Relaxed point defects in Li2Ga2HgZnS6 (C2)

Each is one defect in a periodic cell, named by the atoms that it adds and removes. Nearby atoms may have rearranged, and its site needn't be the most stable one. Unless it was free, the lattice is the bulk crystal's, which may come from another functional.

Ga in place of one S atom (Ga9Hg4Li8S23Zn4, charge +1), relaxed in r2SCAN:
48
Lattice="-2.8476 -7.949 5.5281 2.8476 -7.949 -5.5281 11.3347 0 0.0113" pbc="T T T"
S 6.573 -7.549 -4.065
S 12.632 -7.931 -4.007
Hg 3.439 -4.79 -3.069
Hg 5.954 -11.624 -2.845
Li 2.867 -9.181 -2.776
Hg 11.317 -11.707 -2.742
Li 8.387 -9.11 -2.679
Ga 11.313 -6.708 -2.635
Ga 5.304 -6.526 -2.309
S 4.321 -13.205 -1.592
S 9.75 -13.305 -1.406
S 9.955 -7.974 -1.359
S 1.524 -10.445 -1.273
S 1.267 -5.34 -1.332
S 4.249 -2.684 -1.253
S 4.262 -8.095 -1.179
S 6.935 -5.313 -1.225
S 10 -2.525 -1.117
S 7.264 -10.515 -1.042
Ga 2.941 -11.864 -0.254
Li 5.665 -14.586 -0.046
Ga 0.022 -3.989 -0.002
Ga 5.631 -3.908 0.035
Zn 2.825 -1.367 -0.04
Ga 8.595 -12.016 0.11
Zn 11.264 -9.27 0.07
Li 2.687 -6.751 0.072
Li 8.472 -6.739 0.078
Zn 8.386 -1.197 0.107
Zn 5.712 -9.234 0.201
Ga 2.196 -14.054 0.388
S 1.333 -2.573 1.241
S 4.11 -10.626 1.253
S 4.382 -5.387 1.305
S 6.865 -2.498 1.307
S 7.204 -13.346 1.406
S 10.15 -10.919 1.352
S 10.014 -5.304 1.357
S 1.26 -8.025 1.498
S 7.074 -7.993 1.594
Ga 0.077 -6.567 2.648
Li 8.633 -9.51 2.717
Ga 5.612 -6.709 2.747
Hg 5.706 -11.8 2.805
Li 2.773 -9.305 2.821
S 4.29 -7.95 4.084
S -1.272 -7.678 4.241
Li 7.752 -7.417 4.919

Ga in place of one S atom (Ga9Hg4Li8S23Zn4, charge +3), loosely relaxed in r2SCAN:
48
Lattice="-2.8476 -7.949 5.5281 2.8476 -7.949 -5.5281 11.3347 0 0.0113" pbc="T T T"
S 12.698 -7.942 -4.08
S 6.931 -8.037 -4.009
Li 2.659 -9.462 -2.922
Ga 5.762 -6.547 -2.92
Hg 11.366 -11.784 -2.789
Ga 11.323 -6.771 -2.769
Hg 5.401 -11.796 -2.656
Li 8.501 -9.281 -2.74
S 9.983 -7.995 -1.475
S 9.842 -13.415 -1.424
S 1.237 -5.348 -1.432
S 6.985 -5.281 -1.372
S 4.083 -13.465 -1.322
S 7.217 -10.759 -1.306
S 1.528 -10.593 -1.188
S 10.021 -2.557 -1.188
S 4.318 -2.545 -1.211
Ga 5.336 -7.108 -0.436
Li 8.633 -6.685 -0.074
Li 5.639 -14.831 0.007
Li 11.333 -14.732 -0.001
Ga 8.545 -12.158 -0.03
Ga 2.782 -12.082 -0.038
Zn 11.297 -9.211 -0.038
Ga 11.294 -4.051 -0.033
Ga 5.69 -3.863 -0.03
Zn 2.77 -1.189 -0.044
Zn 8.501 -1.191 0.02
Zn 5.937 -9.834 0.284
Li 2.396 -6.46 0.259
S 9.763 -10.621 1.108
S 1.324 -2.648 1.146
S 4.099 -10.672 1.224
S 6.886 -7.947 1.24
S 4.46 -5.487 1.186
S 6.993 -2.557 1.231
S 7.184 -13.435 1.295
S 1.454 -13.321 1.382
S 10.044 -5.383 1.352
S 1.268 -8.05 1.457
Hg 5.872 -11.775 2.707
Li 2.799 -9.288 2.731
Li 8.532 -9.338 2.71
Ga -0.069 -6.795 2.736
Hg -0.084 -11.654 2.784
Ga 5.63 -6.76 2.829
S -1.431 -7.986 4.038
S 4.3 -8.026 4.035

Ga in place of one S atom (Ga9Hg4Li8S23Zn4, charge +5), loosely relaxed in r2SCAN:
48
Lattice="-2.8476 -7.949 5.5281 2.8476 -7.949 -5.5281 11.3347 0 0.0113" pbc="T T T"
S 12.734 -7.977 -4.163
S 6.795 -8.105 -3.935
Ga 5.812 -6.307 -3.377
Li 2.735 -9.446 -3.027
Hg 11.409 -11.696 -2.801
Ga 11.374 -6.841 -2.828
Li 8.457 -9.285 -2.701
Hg 5.312 -11.777 -2.568
S 10.022 -8.056 -1.554
S 6.763 -5.32 -1.47
S 9.875 -13.357 -1.445
S 1.211 -5.398 -1.449
S 4.035 -13.481 -1.291
S 7.175 -10.754 -1.291
S 1.576 -10.464 -1.258
S 4.245 -2.435 -1.302
S 9.966 -2.62 -1.138
Ga 8.538 -12.156 -0.054
Ga 2.759 -11.976 -0.122
Zn 2.678 -1.182 -0.077
Li 5.545 -14.94 -0.008
Li 11.29 -14.704 -0.044
Zn 11.307 -9.203 -0.043
Li 8.888 -6.814 -0.039
Ga 11.282 -4.115 -0.014
Ga 5.542 -3.656 -0.026
Zn 8.457 -1.207 0.035
Ga 5.939 -6.633 0.081
Li 2.372 -6.43 0.3
Zn 5.891 -9.961 0.352
S 9.74 -10.612 1.072
S 1.361 -2.734 1.106
S 7.202 -13.556 1.196
S 1.326 -13.182 1.238
S 4.48 -5.452 1.23
S 6.944 -2.532 1.247
S 4.124 -10.835 1.344
S 6.905 -8.063 1.368
S 10.017 -5.381 1.391
S 1.234 -8.034 1.454
Li 2.806 -9.292 2.616
Hg 6.18 -11.922 2.664
Ga -0.097 -6.808 2.749
Hg -0.21 -11.655 2.833
Li 8.659 -9.526 2.865
Ga 5.633 -6.788 3.033
S 4.239 -8.092 4.041
S -1.496 -7.955 4.046

Ga in place of one S atom (Ga9Hg4Li8S23Zn4, charge -1), loosely relaxed in r2SCAN:
48
Lattice="-2.8476 -7.949 5.5281 2.8476 -7.949 -5.5281 11.3347 0 0.0113" pbc="T T T"
S 7.279 -8.227 -4.021
S 12.543 -8.022 -3.984
Hg 5.849 -11.614 -2.886
Li 2.899 -9.186 -2.762
Ga 5.775 -6.989 -2.799
Hg 11.422 -11.629 -2.683
Li 8.696 -9.452 -2.679
Hg 8.448 -3.883 -2.681
Ga 11.277 -6.709 -2.645
S 4.378 -13.13 -1.441
S 9.672 -13.149 -1.358
S 4.219 -2.854 -1.388
S 4.411 -8.039 -1.335
S 9.935 -7.945 -1.347
S 6.987 -5.5 -1.342
S 1.261 -5.362 -1.339
S 1.54 -10.354 -1.16
S 10.017 -2.577 -1.158
S 7.179 -10.459 -1.108
Ga 2.915 -11.876 -0.052
Ga 5.624 -4.086 -0.137
Li 5.662 -14.669 0.046
Li 10.824 -14.692 -0.021
Li 2.779 -6.787 -0.004
Ga 0.029 -3.997 0.002
Zn 3.08 -1.349 -0.017
Zn 8.42 -1.245 0.005
Ga 8.447 -11.847 0.126
Zn 11.259 -9.135 0.135
Li 8.513 -6.681 0.12
Zn 5.727 -9.117 0.186
Ga 1.901 -13.765 0.962
S 6.994 -2.735 1.126
S 1.348 -2.52 1.145
S 4.183 -10.484 1.285
S 4.359 -5.391 1.305
S 7.199 -13.304 1.411
S 9.764 -10.479 1.372
S 10.089 -5.299 1.456
S 1.263 -7.927 1.593
S 7.069 -7.876 1.63
Hg -0.084 -12.6 1.928
Ga 5.606 -6.64 2.802
Li 2.758 -9.318 2.853
Ga 0.121 -6.498 2.88
Li 8.602 -9.096 3.034
S 4.286 -7.924 4.093
S -1.182 -7.481 4.553

Ga in place of one S atom (Ga9Hg4Li8S23Zn4, charge -3), loosely relaxed in r2SCAN:
48
Lattice="-2.8476 -7.949 5.5281 2.8476 -7.949 -5.5281 11.3347 0 0.0113" pbc="T T T"
S 7.12 -8.014 -3.99
S 12.57 -7.975 -4.044
Ga 5.539 -6.638 -2.916
Li 2.908 -9.142 -2.777
Hg 5.621 -11.825 -2.721
Li 8.551 -9.301 -2.71
Ga 11.307 -6.641 -2.727
Hg 8.378 -3.852 -2.668
Hg 11.478 -11.77 -2.56
S 4.166 -13.367 -1.396
S 9.708 -13.333 -1.409
S 4.409 -7.993 -1.367
S 9.973 -7.903 -1.426
S 1.226 -5.285 -1.368
S 7.175 -10.571 -1.206
S 1.62 -10.392 -1.209
S 6.981 -5.414 -1.24
S 9.979 -2.579 -1.13
S 4.478 -2.516 -1.056
Li 10.972 -15.149 -0.425
Li 2.817 -6.718 -0.121
Li 5.623 -14.703 0.023
Ga 8.519 -11.937 0.025
Zn 11.32 -9.186 -0.018
Ga 5.724 -4.018 0.047
Ga 11.314 -4.026 0.04
Zn 5.709 -9.172 0.053
Li 8.514 -6.731 0.076
Zn 2.927 -1.188 0.074
Zn 8.391 -1.249 0.068
Ga 2.653 -12.095 0.203
Ga 1.118 -13.785 0.957
S 4.212 -10.55 1.194
S 9.811 -10.537 1.156
S 1.318 -2.583 1.195
S 4.346 -5.38 1.313
S 7.048 -2.687 1.33
S 7.187 -13.28 1.359
S 1.383 -7.958 1.387
S 10.061 -5.39 1.423
S 7.034 -7.953 1.539
Hg 0.592 -12.011 2.614
Li 8.518 -9.402 2.736
Li 2.84 -9.303 2.732
Ga 5.59 -6.711 2.732
Ga 0.083 -6.756 2.759
S -1.242 -8.124 3.964
S 4.287 -7.96 4.08

Ga in place of one S atom (Ga9Hg4Li8S23Zn4, charge +2, atomic moments summing to 0.7 μB), loosely relaxed in r2SCAN:
48
Lattice="-2.8476 -7.949 5.5281 2.8476 -7.949 -5.5281 11.3347 0 0.0113" pbc="T T T"
S 6.603 -7.596 -4.069
S 12.64 -7.959 -4.007
Hg 3.439 -4.724 -3.162
Hg 11.291 -11.751 -2.777
Hg 5.943 -11.65 -2.81
Li 2.858 -9.217 -2.788
Li 8.434 -9.155 -2.655
Ga 11.337 -6.717 -2.651
Ga 5.405 -6.597 -2.292
S 4.218 -13.218 -1.469
S 9.747 -13.302 -1.4
S 9.96 -7.945 -1.364
S 1.327 -5.347 -1.378
S 1.467 -10.455 -1.261
S 4.232 -2.731 -1.294
S 4.235 -8.085 -1.202
S 6.93 -5.29 -1.249
S 10.018 -2.527 -1.122
S 7.241 -10.517 -1.034
Ga 2.958 -11.724 -0.231
Zn 2.803 -1.408 -0.065
Li 5.696 -14.611 -0.014
Ga 0.058 -3.999 -0.041
Ga 5.601 -3.927 0.041
Ga 8.593 -12.008 0.107
Zn 11.242 -9.22 0.081
Li 2.682 -6.747 0.081
Li 8.477 -6.725 0.065
Zn 8.389 -1.212 0.1
Zn 5.72 -9.199 0.198
Ga 2.243 -14.09 0.42
S 10.135 -10.886 1.342
S 4.12 -10.577 1.294
S 4.354 -5.399 1.324
S 10.026 -5.29 1.327
S 1.345 -2.609 1.251
S 6.854 -2.512 1.285
S 7.222 -13.354 1.402
S 1.253 -8 1.522
S 7.075 -7.964 1.582
Ga 0.028 -6.564 2.647
Li 8.598 -9.503 2.693
Hg 5.764 -11.8 2.788
Li 2.759 -9.278 2.848
Ga 5.609 -6.707 2.757
S 4.295 -7.952 4.091
S -1.283 -7.648 4.278
Li 7.732 -7.415 4.923

Ga in place of one S atom (Ga9Hg4Li8S23Zn4, charge +4, atomic moments summing to 0.6 μB), relaxed in r2SCAN:
48
Lattice="-2.8476 -7.949 5.5281 2.8476 -7.949 -5.5281 11.3347 0 0.0113" pbc="T T T"
S 12.708 -7.957 -4.12
S 6.879 -8.077 -3.98
Ga 5.879 -6.328 -3.261
Li 2.712 -9.433 -2.977
Hg 11.4 -11.734 -2.801
Ga 11.34 -6.807 -2.793
Li 8.497 -9.295 -2.712
Hg 5.377 -11.779 -2.61
S 9.988 -8.005 -1.495
S 9.861 -13.366 -1.425
S 1.235 -5.384 -1.439
S 6.832 -5.386 -1.379
S 4.06 -13.466 -1.309
S 7.192 -10.738 -1.278
S 1.55 -10.495 -1.233
S 9.98 -2.62 -1.151
S 4.297 -2.51 -1.237
Ga 5.544 -6.992 -0.222
Ga 2.777 -11.995 -0.111
Zn 2.721 -1.201 -0.063
Li 5.605 -14.891 -0.029
Li 11.305 -14.721 -0.029
Ga 8.535 -12.149 -0.035
Zn 11.29 -9.194 -0.03
Li 8.692 -6.752 -0.037
Ga 11.293 -4.106 -0.019
Ga 5.613 -3.806 -0.005
Zn 8.478 -1.194 0.017
Zn 5.923 -9.832 0.338
Li 2.398 -6.478 0.271
S 9.748 -10.613 1.102
S 1.338 -2.696 1.127
S 7.188 -13.502 1.246
S 4.463 -5.482 1.225
S 6.972 -2.555 1.227
S 1.395 -13.221 1.284
S 4.12 -10.738 1.284
S 6.947 -7.979 1.34
S 10.025 -5.396 1.372
S 1.252 -8.051 1.471
Hg 6.004 -11.849 2.671
Li 2.806 -9.293 2.694
Ga -0.085 -6.803 2.747
Hg -0.157 -11.631 2.828
Li 8.568 -9.436 2.797
Ga 5.655 -6.753 2.909
S -1.461 -7.979 4.048
S 4.293 -8.047 4.02

Ga in place of one S atom (Ga9Hg4Li8S23Zn4, charge -2, atomic moments summing to 0.5 μB), loosely relaxed in r2SCAN:
48
Lattice="-2.8476 -7.949 5.5281 2.8476 -7.949 -5.5281 11.3347 0 0.0113" pbc="T T T"
S 12.605 -7.956 -4.056
S 7.163 -8.126 -4.018
Hg 5.693 -11.743 -2.817
Li 2.905 -9.162 -2.8
Ga 5.665 -6.868 -2.803
Hg 11.414 -11.727 -2.661
Li 8.597 -9.383 -2.717
Ga 11.306 -6.675 -2.723
Hg 8.387 -3.903 -2.683
S 4.235 -13.298 -1.443
S 9.721 -13.27 -1.354
S 9.969 -7.942 -1.442
S 4.401 -8.066 -1.335
S 6.993 -5.49 -1.269
S 1.209 -5.348 -1.317
S 7.163 -10.546 -1.186
S 1.575 -10.4 -1.248
S 4.336 -2.705 -1.24
S 9.963 -2.61 -1.151
Li 11.073 -14.879 -0.21
Li 2.829 -6.748 -0.073
Ga 5.669 -4.064 -0.055
Li 5.627 -14.695 0.03
Ga 2.781 -12.009 -0.015
Zn 11.322 -9.159 0.004
Ga 11.293 -4.029 0.04
Zn 2.981 -1.277 -0.005
Zn 8.423 -1.234 0.037
Ga 8.481 -11.907 0.052
Zn 5.723 -9.192 0.13
Li 8.529 -6.769 0.088
Ga 1.539 -13.616 1.173
S 4.189 -10.565 1.212
S 9.711 -10.412 1.193
S 7.005 -2.699 1.209
S 1.309 -2.572 1.158
S 4.365 -5.394 1.322
S 7.195 -13.295 1.37
S 1.359 -7.964 1.433
S 10.049 -5.386 1.431
S 7.031 -7.931 1.577
Hg 0.048 -12.122 2.362
Li 2.806 -9.337 2.763
Ga 0.079 -6.71 2.779
Ga 5.603 -6.692 2.783
Li 8.511 -9.268 2.875
S -1.248 -7.957 4.11
S 4.274 -7.956 4.086

Ga in place of one Li atom (Ga9Hg4Li7S24Zn4, charge +2), loosely relaxed in r2SCAN:
48
Lattice="-2.8476 -7.949 5.5281 2.8476 -7.949 -5.5281 11.3347 0 0.0113" pbc="T T T"
S 6.998 -7.953 -4.044
S 12.763 -7.994 -4.013
Ga 2.843 -9.277 -2.764
Li 8.508 -9.273 -2.762
Ga 5.645 -6.667 -2.845
Hg 5.765 -11.95 -2.672
Ga 11.373 -6.665 -2.667
S 4.257 -7.996 -1.498
S 10.021 -7.96 -1.476
S 4.123 -13.388 -1.352
S 6.881 -5.406 -1.355
S 9.789 -13.371 -1.336
S 1.566 -10.544 -1.302
S 1.324 -5.328 -1.303
S 7.195 -10.559 -1.192
S 10.022 -2.632 -1.192
S 4.304 -2.597 -1.12
Li 0.049 -14.68 -0.054
Li 5.693 -14.718 0.036
Ga 2.896 -12.002 -0.016
Ga 8.526 -11.977 -0.001
Zn 5.68 -9.258 0.043
Zn 0.002 -9.1 -0.006
Li 8.475 -6.768 -0.034
Ga 11.274 -4.053 0.038
Ga 5.644 -4.027 0.021
Zn 8.493 -1.312 -0.02
Zn 2.824 -1.153 0.017
Li 2.786 -6.728 0.05
S 9.87 -10.554 1.145
S 4.158 -10.59 1.212
S 6.984 -2.621 1.216
S 1.51 -13.28 1.308
S 4.383 -5.425 1.349
S 1.278 -2.606 1.318
S 7.285 -13.356 1.37
S 6.985 -7.972 1.422
S 10.04 -5.441 1.363
S 1.365 -8.001 1.469
Li 8.492 -9.306 2.714
Hg 8.426 -3.99 2.713
Hg 5.667 -11.875 2.781
Hg 0 -11.691 2.773
Li 2.829 -9.31 2.823
Ga -0.007 -6.79 2.763
Ga 5.662 -6.776 2.773
S -1.375 -8.004 4.059
S 4.341 -7.982 4.12

Ga in place of one Li atom (Ga9Hg4Li7S24Zn4, charge +1, atomic moments summing to 0.7 μB), relaxed in r2SCAN:
48
Lattice="-2.8476 -7.949 5.5281 2.8476 -7.949 -5.5281 11.3347 0 0.0113" pbc="T T T"
S 7.009 -7.952 -4.034
S 12.737 -7.95 -4.044
Ga 2.823 -9.272 -2.781
Li 8.508 -9.27 -2.751
Ga 5.662 -6.672 -2.805
Hg 5.763 -11.97 -2.69
Ga 11.363 -6.66 -2.689
S 4.272 -8.003 -1.487
S 10.02 -7.952 -1.475
S 4.116 -13.386 -1.333
S 9.768 -13.388 -1.318
S 1.543 -10.556 -1.301
S 6.897 -5.401 -1.322
S 1.319 -5.343 -1.308
S 7.194 -10.557 -1.19
S 10.042 -2.61 -1.164
S 4.297 -2.598 -1.141
Li 0.057 -14.667 -0.054
Li 5.694 -14.716 0.037
Ga 2.868 -11.998 -0.01
Ga 8.524 -11.973 -0.001
Zn 5.675 -9.262 0.047
Zn 0.014 -9.115 -0.021
Li 8.487 -6.767 -0.013
Li 2.795 -6.735 0.045
Ga 5.642 -4.018 0.012
Ga 11.294 -4.042 0.045
Zn 8.489 -1.291 -0.024
Zn 2.837 -1.161 0.026
S 9.863 -10.542 1.148
S 4.132 -10.572 1.2
S 6.958 -2.586 1.195
S 1.518 -13.305 1.336
S 4.405 -5.44 1.331
S 1.312 -2.609 1.31
S 7.284 -13.354 1.356
S 6.999 -7.993 1.438
S 10.064 -5.439 1.363
S 1.362 -8.001 1.464
Li 8.501 -9.313 2.738
Hg 8.399 -3.994 2.701
Hg 5.67 -11.871 2.77
Hg -0.008 -11.739 2.758
Li 2.82 -9.315 2.81
Ga 0.004 -6.782 2.769
Ga 5.664 -6.783 2.769
S -1.363 -8.001 4.066
S 4.321 -7.984 4.096

Ga in place of one Hg atom (Ga9Hg3Li8S24Zn4, charge +1), loosely relaxed in r2SCAN:
48
Lattice="-2.8476 -7.949 5.5281 2.8476 -7.949 -5.5281 11.3347 0 0.0113" pbc="T T T"
S 6.97 -7.968 -4.107
S 12.699 -8.011 -4.088
Hg 11.296 -11.791 -2.837
Li 2.838 -9.326 -2.771
Li 8.504 -9.27 -2.765
Ga 11.374 -6.778 -2.784
Ga 2.843 -4.011 -2.767
Hg 5.725 -11.8 -2.674
Ga 5.642 -6.781 -2.739
S 1.408 -5.316 -1.467
S 9.799 -13.339 -1.364
S 4.319 -8.021 -1.44
S 10.048 -7.974 -1.422
S 6.932 -5.416 -1.375
S 4.079 -13.314 -1.309
S 4.153 -2.769 -1.347
S 1.471 -10.584 -1.218
S 10.036 -2.618 -1.205
S 7.257 -10.566 -1.101
Ga 5.608 -4.091 -0.053
Li 5.659 -14.691 -0.002
Li 11.308 -14.698 -0.003
Ga 2.79 -11.948 0.012
Zn 0.061 -9.169 0.03
Zn 5.677 -9.182 0.04
Li 2.858 -6.751 -0.005
Li 8.509 -6.741 -0.006
Ga 0.042 -4 -0.012
Zn 2.774 -1.224 -0.032
Zn 8.491 -1.233 -0.026
Ga 8.554 -12.041 0.058
S 6.912 -2.623 1.11
S 4.137 -10.574 1.218
S 1.367 -2.642 1.219
S 10.083 -5.367 1.316
S 7.229 -13.366 1.379
S 10.015 -10.723 1.355
S 4.366 -5.395 1.365
S 1.42 -13.271 1.456
S 7.026 -7.966 1.463
S 1.358 -7.923 1.463
Hg 5.665 -11.809 2.776
Li 2.791 -9.297 2.769
Li 8.525 -9.294 2.758
Ga 5.659 -6.753 2.766
Ga -0.008 -6.701 2.762
S 4.296 -7.976 4.065
S -1.371 -7.931 4.056

Ga in place of one Zn atom (Ga9Hg4Li8S24Zn3, charge +1), relaxed in r2SCAN:
48
Lattice="-2.8476 -7.949 5.5281 2.8476 -7.949 -5.5281 11.3347 0 0.0113" pbc="T T T"
S 7.04 -7.957 -4.063
S 12.683 -7.983 -4.066
Hg 5.696 -11.789 -2.774
Hg 11.283 -11.846 -2.796
Li 2.844 -9.282 -2.777
Li 8.492 -9.316 -2.763
Ga 5.677 -6.751 -2.758
Ga 11.382 -6.723 -2.769
Hg 2.904 -3.906 -2.708
S 4.323 -7.98 -1.462
S 4.097 -13.327 -1.378
S 10.042 -8.013 -1.415
S 9.788 -13.363 -1.344
S 1.285 -5.385 -1.346
S 6.947 -5.397 -1.349
S 1.466 -10.568 -1.189
S 7.184 -10.571 -1.172
S 4.357 -2.601 -1.176
S 10.015 -2.606 -1.188
Li 5.665 -14.678 -0.004
Li 11.331 -14.729 0
Ga 2.83 -12.008 0.026
Ga 8.499 -12.008 -0.017
Ga -0.001 -9.224 0.001
Zn 5.662 -9.164 0.001
Li 2.85 -6.749 -0.02
Li 8.476 -6.746 0.017
Ga 5.664 -4.047 0.006
Ga 11.332 -4.016 0.011
Zn 2.844 -1.209 0.019
Zn 8.488 -1.209 -0.015
S 4.153 -10.58 1.183
S 9.873 -10.577 1.197
S 1.325 -2.613 1.196
S 6.982 -2.607 1.184
S 1.536 -13.364 1.344
S 7.232 -13.331 1.381
S 1.293 -8.003 1.416
S 4.376 -5.399 1.352
S 10.041 -5.386 1.352
S 7.006 -7.976 1.457
Hg 5.645 -11.792 2.795
Li 2.836 -9.317 2.758
Li 8.486 -9.283 2.766
Ga 5.652 -6.752 2.758
Ga -0.051 -6.722 2.774
S -1.352 -7.991 4.063
S 4.292 -7.962 4.062

Ga in place of one Zn atom (Ga9Hg4Li8S24Zn3, charge -1), relaxed in r2SCAN:
48
Lattice="-2.8476 -7.949 5.5281 2.8476 -7.949 -5.5281 11.3347 0 0.0113" pbc="T T T"
S 7.03 -7.972 -4.053
S 12.691 -7.977 -4.05
Li 8.486 -9.312 -2.756
Ga 11.355 -6.712 -2.773
Li 2.818 -9.297 -2.738
Ga 5.679 -6.743 -2.748
Hg 2.834 -3.989 -2.74
S 4.318 -7.981 -1.457
S 9.992 -7.97 -1.454
S 4.157 -13.352 -1.346
S 9.766 -13.354 -1.308
S 1.241 -5.445 -1.277
S 6.916 -5.402 -1.293
S 1.454 -10.583 -1.178
S 7.144 -10.552 -1.211
S 4.324 -2.578 -1.19
S 10.017 -2.591 -1.185
Li 0.011 -14.694 0.01
Li 5.691 -14.72 0.019
Ga 2.862 -11.983 0.012
Ga 8.467 -11.973 -0.032
Zn 5.668 -9.165 0.006
Ga 11.328 -9.195 -0.015
Li 2.865 -6.757 0.01
Li 8.489 -6.732 0.028
Ga 5.642 -3.984 -0.001
Ga 11.331 -4.006 0.005
Zn 2.834 -1.202 0.006
Zn 8.5 -1.208 -0.005
S 4.16 -10.539 1.195
S 9.844 -10.539 1.159
S 1.296 -2.57 1.188
S 6.946 -2.54 1.163
S 1.599 -13.365 1.331
S 4.414 -5.4 1.342
S 10.123 -5.434 1.319
S 7.224 -13.335 1.364
S 1.333 -8.025 1.445
S 7.026 -7.981 1.463
Hg 8.447 -3.966 2.66
Hg 2.816 -3.904 2.703
Hg 5.63 -11.868 2.79
Li 2.843 -9.333 2.785
Li 8.509 -9.291 2.77
Ga 0.013 -6.723 2.784
Ga 5.683 -6.738 2.774
S -1.351 -7.959 4.056
S 4.312 -7.971 4.05

Zn in place of one Li atom (Ga18Hg9Li17S54Zn10, charge +1), relaxed in r2SCAN:
108
Lattice="-8.515 7.949 5.5225 -8.515 -7.949 5.5225 8.4732 7.949 11.0703" pbc="T T T"
S -1.461 -0.042 1.48
Ga -2.835 1.236 2.801
S -4.177 -0.031 4.056
S -1.55 2.57 4.184
S -4.203 5.316 4.363
Ga -5.681 -4.035 5.513
Zn -2.846 -1.199 5.527
Li -5.688 1.18 5.516
Ga -2.85 3.914 5.543
Ga 2.814 3.903 5.545
Zn -5.691 6.747 5.531
Li -0.035 1.214 5.556
S -10.038 -2.611 6.705
S -4.33 -2.632 6.693
S -1.526 5.329 6.725
S -7.217 5.327 6.782
S -6.985 -5.377 6.869
S -9.806 2.532 6.883
S -4.132 2.531 6.869
S 1.525 2.551 6.887
S -7.173 -0.037 6.976
S -1.501 -0.035 6.985
S -4.355 7.917 6.998
Ga -5.698 9.186 8.25
Hg -8.525 -3.792 8.289
Li -11.372 -1.359 8.302
Li -5.675 -1.359 8.275
Ga -8.525 1.169 8.287
Ga -2.851 1.19 8.303
Hg -11.408 4.02 8.256
Hg -5.637 4.018 8.326
Hg -0.02 4.102 8.307
Zn -8.522 6.614 8.291
Li -2.848 6.608 8.299
Li 2.821 6.609 8.312
S -9.874 -0.036 9.601
S -4.201 -0.038 9.596
S -7.069 7.91 9.578
S -1.371 7.936 9.601
S -12.917 2.53 9.708
S -7.243 2.53 9.692
S -1.581 2.549 9.703
S -4.442 10.481 9.698
S -9.83 5.328 9.798
S -7.006 -2.615 9.872
S -4.183 5.335 9.867
S 1.488 5.329 9.88
Ga -8.499 3.889 11.044
Zn 5.639 6.681 11.049
Zn -8.523 -1.22 11.061
Zn -2.862 -1.226 11.064
Li -11.36 1.181 11.061
Li -5.685 1.179 11.059
Li -0.03 1.189 11.063
Ga -2.857 3.899 11.063
Ga 2.8 3.898 11.064
Zn -5.698 6.682 11.078
Zn -0.029 6.737 11.06
Li -2.864 9.147 11.056
Li 2.804 9.147 11.068
S -4.378 -2.621 12.249
S -7.217 5.318 12.246
S -1.545 5.33 12.244
S 4.125 5.333 12.259
S -4.143 2.546 12.411
S 1.521 2.55 12.422
S -9.807 2.563 12.383
S -1.314 10.502 12.422
S 4.382 10.483 12.424
S -7.182 -0.023 12.514
S -1.521 -0.03 12.523
S -4.375 7.926 12.491
S 1.312 7.934 12.523
Ga -8.534 1.201 13.812
Ga -2.864 1.199 13.826
Hg -11.367 4.09 13.827
Hg -5.692 4.078 13.834
Hg -0.04 4.101 13.819
Li -8.541 6.592 13.831
Li -2.878 6.609 13.813
Li 2.789 6.607 13.824
Ga -5.711 9.148 13.82
Ga -0.04 9.152 13.832
Hg -2.88 12.026 13.817
Hg 2.794 12.037 13.823
S -7.053 7.92 15.125
S -1.391 7.928 15.132
S -4.198 -0.023 15.158
S -7.261 2.549 15.223
S -1.585 2.549 15.237
S -4.432 10.492 15.237
S 1.233 10.509 15.264
S -9.87 5.314 15.4
S -4.194 5.329 15.4
S 1.469 5.328 15.399
S -1.356 13.267 15.403
Li -0.027 1.213 16.568
Ga -8.542 3.892 16.585
Ga -2.869 3.905 16.582
Zn -5.714 6.725 16.585
Zn -0.048 6.732 16.582
Li -2.89 9.128 16.588
Ga -0.072 11.837 16.605
S -7.217 5.314 17.772
S -4.373 7.911 18.052
Li -8.547 6.592 19.34
Ga -5.723 9.14 19.344
S -7.073 7.914 20.664
